Relaxed crystal structures

Ba7YbO2(O2)7 (Cm), relaxed in PBE0:
{"group": "Cm", "cell": {"a": 15.643, "b": 7.568, "c": 7.541, "beta": 117.48}, "sites": [["Ba", "2a", 0, 0, 0], ["Ba", "2a", 0.0065, 0, 0.4854], ["Ba", "2a", 0.5005, 0, 0.5416], ["Ba", "4b", 0.2523, 0.2541, 0.0261], ["Ba", "4b", 0.2565, 0.257, 0.5193], ["Yb", "2a", 0.533, 0, 0.0885], ["O", "2a", 0.1899, 0, 0.7084], ["O", "2a", 0.1996, 0, 0.2232], ["O", "2a", 0.2953, 0, 0.808], ["O", "2a", 0.3049, 0, 0.3237], ["O", "2a", 0.6804, 0, 0.1971], ["O", "2a", 0.7, 0, 0.7214], ["O", "2a", 0.8053, 0, 0.8259], ["O", "2a", 0.8326, 0, 0.335], ["O", "4b", 0.0417, 0.2997, 0.8677], ["O", "4b", 0.0567, 0.2799, 0.319], ["O", "4b", 0.4537, 0.2153, 0.1772], ["O", "4b", 0.4579, 0.2782, 0.7001]]}

Ba7Cd(O2)8 (Cm), no spin, relaxed in PBE0:
{"group": "Cm", "cell": {"a": 15.413, "b": 7.639, "c": 7.588, "beta": 118.39}, "sites": [["Ba", "2a", 0, 0, 0], ["Ba", "2a", -0.0066, 0, 0.4739], ["Ba", "2a", 0.5006, 0, 0.5223], ["Ba", "4b", 0.2474, 0.2496, 0.0114], ["Ba", "4b", 0.2494, 0.2516, 0.5121], ["Cd", "2a", 0.4966, 0, 0.0238], ["O", "2a", 0.1874, 0, 0.7092], ["O", "2a", 0.1961, 0, 0.2073], ["O", "2a", 0.2957, 0, 0.8071], ["O", "2a", 0.3034, 0, 0.3163], ["O", "2a", 0.6986, 0, 0.2104], ["O", "2a", 0.6968, 0, 0.7146], ["O", "2a", 0.804, 0, 0.8237], ["O", "2a", 0.8062, 0, 0.3126], ["O", "4b", 0.04, 0.3001, 0.8599], ["O", "4b", 0.0561, 0.2499, 0.33], ["O", "4b", 0.454, 0.2144, 0.1796], ["O", "4b", 0.4533, 0.2759, 0.6909]]}

Ba7Bi(O2)8 (P1), relaxed in PBE0:
{"group": "P1", "cell": {"a": 7.857, "b": 7.977, "c": 8.51, "alpha": 65.47, "beta": 65.64, "gamma": 96.12}, "sites": [["Bi", "1a", 0.9175, 0.9728, 0.0577], ["Ba", "1a", 0.001, -0.0187, 0.5071], ["Ba", "1a", 0.0099, 0.4889, 0.0045], ["Ba", "1a", 0.0119, 0.4734, 0.4981], ["Ba", "1a", 0.4556, 0.0226, -0.0016], ["Ba", "1a", 0.4801, 0.0224, 0.5047], ["Ba", "1a", 0.5, 0.5318, -0.0003], ["Ba", "1a", 0.4786, 0.5153, 0.5111], ["O", "1a", 0.8338, 0.7398, 0.4221], ["O", "1a", 0.1337, 0.1652, 0.1042], ["O", "1a", 0.7522, 0.8426, 0.9264], ["O", "1a", 0.1991, 0.1962, 0.6013], ["O", "1a", 0.8176, 0.2506, 0.4185], ["O", "1a", 0.2141, 0.6806, 0.1064], ["O", "1a", 0.8422, 0.246, 0.91], ["O", "1a", 0.177, 0.6968, 0.6116], ["O", "1a", 0.2972, 0.8097, 0.3944], ["O", "1a", 0.6783, 0.2586, 0.0639], ["O", "1a", 0.3239, 0.7869, 0.8894], ["O", "1a", 0.6642, 0.2509, 0.5907], ["O", "1a", 0.3046, 0.3058, 0.3823], ["O", "1a", 0.7379, 0.6734, 0.099], ["O", "1a", 0.2996, 0.3185, 0.9115], ["O", "1a", 0.6725, 0.748, 0.5821]]}

Ba7Ge(O2)8 (P1), no spin, relaxed in PBE0:
{"group": "P1", "cell": {"a": 7.688, "b": 7.641, "c": 8.71, "alpha": 64.42, "beta": 64.76, "gamma": 91.79}, "sites": [["Ge", "1a", 0.922, 0.9947, -0.0094], ["Ba", "1a", -0.0026, 0.0158, 0.4886], ["Ba", "1a", 0.0099, 0.4957, -0.0022], ["Ba", "1a", -0.0033, 0.509, 0.487], ["Ba", "1a", 0.4342, 0.017, 0.0019], ["Ba", "1a", 0.4874, 0.0017, 0.5047], ["Ba", "1a", 0.5016, 0.5207, 0.0043], ["Ba", "1a", 0.4858, 0.5039, 0.5159], ["O", "1a", 0.7937, 0.8007, 0.4135], ["O", "1a", 0.2057, 0.235, 0.1084], ["O", "1a", 0.8354, 0.829, 0.9016], ["O", "1a", 0.2043, 0.202, 0.6025], ["O", "1a", 0.7797, 0.3172, 0.3876], ["O", "1a", 0.2021, 0.6779, 0.1037], ["O", "1a", 0.8111, 0.213, 0.9002], ["O", "1a", 0.1731, 0.6997, 0.6098], ["O", "1a", 0.2898, 0.8082, 0.3972], ["O", "1a", 0.6894, 0.2186, 0.0804], ["O", "1a", 0.3124, 0.7869, 0.8917], ["O", "1a", 0.6895, 0.2047, 0.6001], ["O", "1a", 0.3149, 0.3173, 0.3887], ["O", "1a", 0.6817, 0.7819, 0.0987], ["O", "1a", 0.3119, 0.3431, 0.8967], ["O", "1a", 0.7086, 0.6898, 0.6261]]}

Ba7Cr(O2)8 (Cm), relaxed in PBE0:
{"group": "Cm", "cell": {"a": 15.67, "b": 7.687, "c": 7.72, "beta": 119.17}, "sites": [["Ba", "2a", 0, 0, 0], ["Ba", "2a", 0.0025, 0, 0.4995], ["Ba", "2a", 0.5, 0, 0.3989], ["Ba", "4b", 0.2471, 0.2471, 0.4802], ["Ba", "4b", 0.2562, 0.2526, 0.9911], ["Cr", "2a", 0.5013, 0, 0.8151], ["O", "2a", 0.1964, 0, 0.7018], ["O", "2a", 0.2023, 0, 0.1777], ["O", "2a", 0.3035, 0, 0.7937], ["O", "2a", 0.3091, 0, 0.2904], ["O", "2a", 0.6939, 0, 0.6763], ["O", "2a", 0.7045, 0, 0.1962], ["O", "2a", 0.8008, 0, 0.7755], ["O", "2a", 0.811, 0, 0.3221], ["O", "4b", 0.0543, 0.263, 0.8436], ["O", "4b", 0.055, 0.2165, 0.3038], ["O", "4b", 0.4486, 0.2818, 0.197], ["O", "4b", 0.4563, 0.2215, 0.6723]]}

Ba7Mg(O2)8 (Cm), no spin, relaxed in PBE0:
{"group": "Cm", "cell": {"a": 15.398, "b": 7.653, "c": 7.749, "beta": 118.24}, "sites": [["Ba", "2a", 0, 0, 0], ["Ba", "2a", -0.0082, 0, 0.4992], ["Ba", "2a", 0.4962, 0, 0.4145], ["Ba", "4b", 0.2412, 0.2551, 0.4517], ["Ba", "4b", 0.2546, 0.2566, 0.9759], ["Mg", "2a", 0.4587, 0, 0.812], ["O", "2a", 0.2393, 0, 0.7038], ["O", "2a", 0.1912, 0, 0.1344], ["O", "2a", 0.3419, 0, 0.864], ["O", "2a", 0.297, 0, 0.2657], ["O", "2a", 0.6953, 0, 0.6685], ["O", "2a", 0.695, 0, 0.1709], ["O", "2a", 0.803, 0, 0.7592], ["O", "2a", 0.8025, 0, 0.2848], ["O", "4b", 0.0345, 0.2831, 0.8164], ["O", "4b", 0.0554, 0.2118, 0.3122], ["O", "4b", 0.4485, 0.2861, 0.2052], ["O", "4b", 0.4385, 0.208, 0.634]]}

Ba7TiO2(O2)7 (Cm), relaxed in PBEsol:
{"group": "Cm", "cell": {"a": 15.244, "b": 7.638, "c": 7.445, "beta": 117.95}, "sites": [["Ba", "2a", 0, 0, 0], ["Ba", "2a", 0.0163, 0, 0.5131], ["Ba", "2a", 0.5057, 0, 0.038], ["Ba", "4b", 0.2432, 0.2477, 0.5306], ["Ba", "4b", 0.2574, 0.2586, 0.0407], ["Ti", "2a", 0.4673, 0, 0.4985], ["O", "2a", 0.1433, 0, 0.323], ["O", "2a", 0.2056, 0, 0.7775], ["O", "2a", 0.3116, 0, 0.836], ["O", "2a", 0.3426, 0, 0.3368], ["O", "2a", 0.6994, 0, 0.2359], ["O", "2a", 0.7053, 0, 0.748], ["O", "2a", 0.8086, 0, 0.3518], ["O", "2a", 0.8143, 0, 0.8492], ["O", "4b", 0.0338, 0.3273, 0.3918], ["O", "4b", 0.0596, 0.2559, 0.8347], ["O", "4b", 0.4568, 0.2653, 0.2156], ["O", "4b", 0.462, 0.1887, 0.6779]]}

NaBa7(O2)8 (I4mm), relaxed in PBEsol:
{"group": "I4mm", "cell": {"a": 7.533, "c": 13.45}, "sites": [["Na", "2a", 0, 0, 0], ["Ba", "2a", 0, 0, 0.4772], ["Ba", "4b", 0, 0.5, 0.4734], ["Ba", "8c", 0.2491, 0.2491, 0.7249], ["O", "2a", 0, 0, 0.1743], ["O", "2a", 0, 0, 0.2818], ["O", "2a", 0, 0, 0.6681], ["O", "2a", 0, 0, 0.7767], ["O", "4b", 0, 0.5, 0.1692], ["O", "4b", 0, 0.5, 0.278], ["O", "8c", 0.2356, 0.2356, 0.0257], ["O", "8c", 0.2379, 0.2379, 0.4203]]}

Ba7Eu(O2)8 (Cm), relaxed in PBE0:
{"group": "Cm", "cell": {"a": 10.789, "b": 10.69, "c": 8.668, "beta": 128.23}, "sites": [["Ba", "2a", 0, 0, 0], ["Ba", "2a", 0.012, 0, 0.5015], ["Ba", "2a", 0.5021, 0, 0.0023], ["Ba", "4b", 0.2509, 0.2495, 0.0016], ["Ba", "4b", 0.2507, 0.255, 0.5016], ["Eu", "2a", 0.4882, 0, 0.499], ["O", "2a", 0.1978, 0, 0.8939], ["O", "2a", 0.2102, 0, 0.3952], ["O", "2a", 0.3057, 0, 0.1086], ["O", "2a", 0.3067, 0, 0.6088], ["O", "2a", 0.6705, 0, 0.408], ["O", "2a", 0.7001, 0, 0.8944], ["O", "2a", 0.8033, 0, 0.1092], ["O", "2a", 0.8249, 0, 0.6025], ["O", "4b", 0.0543, 0.2501, 0.1085], ["O", "4b", 0.0538, 0.2691, 0.6048], ["O", "4b", 0.4449, 0.2557, 0.3942], ["O", "4b", 0.447, 0.2495, 0.8946]]}

Ba7Pb(O2)8 (I4mm), relaxed in PBE0:
{"group": "I4mm", "cell": {"a": 7.6, "c": 13.714}, "sites": [["Ba", "2a", 0, 0, 0], ["Ba", "4b", 0, 0.5, 0.0037], ["Ba", "8c", 0.2492, 0.2492, 0.7506], ["Pb", "2a", 0, 0, 0.4898], ["O", "2a", 0, 0, 0.1992], ["O", "2a", 0, 0, 0.3061], ["O", "2a", 0, 0, 0.7039], ["O", "2a", 0, 0, 0.8106], ["O", "4b", 0, 0.5, 0.1996], ["O", "4b", 0, 0.5, 0.3059], ["O", "8c", 0.2298, 0.2298, 0.4513], ["O", "8c", 0.2378, 0.2378, 0.0546]]}

Ba7Ca(O2)8 (Cm), relaxed in PBE0:
{"group": "Cm", "cell": {"a": 15.4, "b": 7.615, "c": 7.592, "beta": 118.36}, "sites": [["Ba", "2a", 0, 0, 0], ["Ba", "2a", 0.0029, 0, 0.5254], ["Ba", "2a", 0.4989, 0, 0.4582], ["Ba", "4b", 0.2476, 0.2494, 0.4775], ["Ba", "4b", 0.2499, 0.2526, 0.9813], ["Ca", "2a", 0.4787, 0, 0.921], ["O", "2a", 0.1952, 0, 0.1717], ["O", "2a", 0.1956, 0, 0.6818], ["O", "2a", 0.3025, 0, 0.2795], ["O", "2a", 0.3028, 0, 0.787], ["O", "2a", 0.6958, 0, 0.6751], ["O", "2a", 0.7028, 0, 0.1892], ["O", "2a", 0.8032, 0, 0.7808], ["O", "2a", 0.8109, 0, 0.2879], ["O", "4b", 0.0452, 0.2209, 0.3054], ["O", "4b", 0.0504, 0.2692, 0.8058], ["O", "4b", 0.4437, 0.2293, 0.6777], ["O", "4b", 0.4571, 0.2064, 0.1357]]}

Ba7Ca(O2)8 (Cm), relaxed in PBEsol:
{"group": "Cm", "cell": {"a": 15.222, "b": 7.563, "c": 7.525, "beta": 118.65}, "sites": [["Ba", "2a", 0, 0, 0], ["Ba", "2a", 0.0027, 0, 0.5271], ["Ba", "2a", 0.4989, 0, 0.4601], ["Ba", "4b", 0.2479, 0.2492, 0.4788], ["Ba", "4b", 0.2498, 0.2529, 0.9822], ["Ca", "2a", 0.4804, 0, 0.9245], ["O", "2a", 0.1942, 0, 0.1709], ["O", "2a", 0.1948, 0, 0.6819], ["O", "2a", 0.3038, 0, 0.2822], ["O", "2a", 0.3042, 0, 0.7911], ["O", "2a", 0.6946, 0, 0.6742], ["O", "2a", 0.7001, 0, 0.1879], ["O", "2a", 0.8044, 0, 0.7829], ["O", "2a", 0.8107, 0, 0.2903], ["O", "4b", 0.0461, 0.2192, 0.3085], ["O", "4b", 0.052, 0.2697, 0.8086], ["O", "4b", 0.4429, 0.2292, 0.6786], ["O", "4b", 0.456, 0.2058, 0.1354]]}

Ba7VO2(O2)7 (Cm), relaxed in PBE0:
{"group": "Cm", "cell": {"a": 10.681, "b": 10.594, "c": 8.792, "beta": 127.31}, "sites": [["Ba", "2a", 0, 0, 0], ["Ba", "2a", 0.0017, 0, 0.5033], ["Ba", "2a", 0.4946, 0, 0.0264], ["Ba", "4b", 0.2471, 0.2482, 0.5001], ["Ba", "4b", 0.2506, 0.2665, 0.0238], ["V", "2a", 0.5418, 0, 0.5816], ["O", "2a", 0.1756, 0, 0.8761], ["O", "2a", 0.197, 0, 0.3965], ["O", "2a", 0.2778, 0, 0.0851], ["O", "2a", 0.3527, 0, 0.5796], ["O", "2a", 0.6164, 0, 0.4282], ["O", "2a", 0.6698, 0, 0.8115], ["O", "2a", 0.7844, 0, 0.1726], ["O", "2a", 0.7867, 0, 0.5762], ["O", "4b", 0.0423, 0.2457, 0.108], ["O", "4b", 0.0472, 0.3081, 0.5893], ["O", "4b", 0.4412, 0.2471, 0.8992], ["O", "4b", 0.4478, 0.2558, 0.4067]]}

Ba7Sr(O2)8 (I-42m), relaxed in PBE0:
{"group": "I-42m", "cell": {"a": 7.565, "c": 13.657}, "sites": [["Ba", "2a", 0, 0, 0], ["Ba", "4c", 0, 0.5, 0], ["Ba", "8i", 0.2492, 0.2492, 0.2502], ["Sr", "2b", 0, 0, 0.5], ["O", "4e", 0, 0, 0.1957], ["O", "4e", 0, 0, 0.3027], ["O", "8h", 0, 0.5, 0.1966], ["O", "8i", 0.2314, 0.2314, 0.552], ["O", "8i", 0.246, 0.246, 0.9466]]}
